Relaxed crystal structures

KICl (I4/mmm), relaxed in r2SCAN:
{"group": "I4/mmm", "cell": {"a": 4.427, "c": 23.145}, "sites": [["K", "4e", 0, 0, 0.1721], ["I", "4e", 0, 0, 0.4404], ["Cl", "4e", 0, 0, 0.3081]]}

KI (Pm-3m), relaxed in r2SCAN:
{"group": "Pm-3m", "cell": {"a": 4.293}, "sites": [["K", "1a", 0, 0, 0], ["I", "1b", 0.5, 0.5, 0.5]]}

KICl2 (P4/mmm), relaxed in r2SCAN:
{"group": "P4/mmm", "cell": {"a": 4.164, "c": 8.286}, "sites": [["K", "1a", 0, 0, 0], ["I", "1d", 0.5, 0.5, 0.5], ["Cl", "2h", 0.5, 0.5, 0.1889]]}

KI3 (P4/mmm), relaxed in r2SCAN:
{"group": "P4/mmm", "cell": {"a": 4.611, "c": 9.437}, "sites": [["K", "1a", 0, 0, 0], ["I", "1d", 0.5, 0.5, 0.5], ["I", "2h", 0.5, 0.5, 0.1884]]}

K2ICl (P4/mmm), relaxed in r2SCAN:
{"group": "P4/mmm", "cell": {"a": 4.054, "c": 8.087}, "sites": [["I", "1a", 0, 0, 0], ["Cl", "1b", 0, 0, 0.5], ["K", "2h", 0.5, 0.5, 0.2714]]}

K2ICl2 (I4/m), relaxed in r2SCAN:
{"group": "I4/m", "cell": {"a": 10.526, "c": 6.282}, "sites": [["K", "8h", 0.1392, 0.6549, 0], ["Cl", "8h", 0.1553, 0.3615, 0], ["I", "4e", 0, 0, 0.2132]]}

KI2 (Cmme), relaxed in r2SCAN:
{"group": "Cmme", "cell": {"a": 6.742, "b": 6.752, "c": 11.793}, "sites": [["K", "4g", 0, 0.25, 0.3467], ["I", "4c", 0, 0, 0], ["I", "4g", 0, 0.25, 0.6487]]}

KICl2 (Amm2), relaxed in r2SCAN:
{"group": "Amm2", "cell": {"a": 4.599, "b": 8.615, "c": 7.889}, "sites": [["I", "2a", 0, 0, 0], ["Cl", "4d", 0, 0.2972, 0.0146], ["K", "2b", 0.5, 0, 0.3589]]}

KI3 (Amm2), relaxed in r2SCAN:
{"group": "Amm2", "cell": {"a": 4.885, "b": 9.44, "c": 8.766}, "sites": [["I", "2a", 0, 0, 0], ["I", "4d", 0, 0.3137, 0.0217], ["K", "2b", 0.5, 0, 0.2986]]}

KI (P63/mmc), no spin, relaxed in r2SCAN:
{"group": "P6_3/mmc", "cell": {"a": 4.905, "c": 8.582}, "sites": [["K", "2a", 0, 0, 0], ["I", "2c", "1/3", "2/3", 0.25]]}

KI (P-6m2), relaxed in r2SCAN:
{"group": "P-6m2", "cell": {"a": 4.821, "c": 4.475}, "sites": [["K", "1a", 0, 0, 0], ["I", "1d", "1/3", "2/3", 0.5]]}
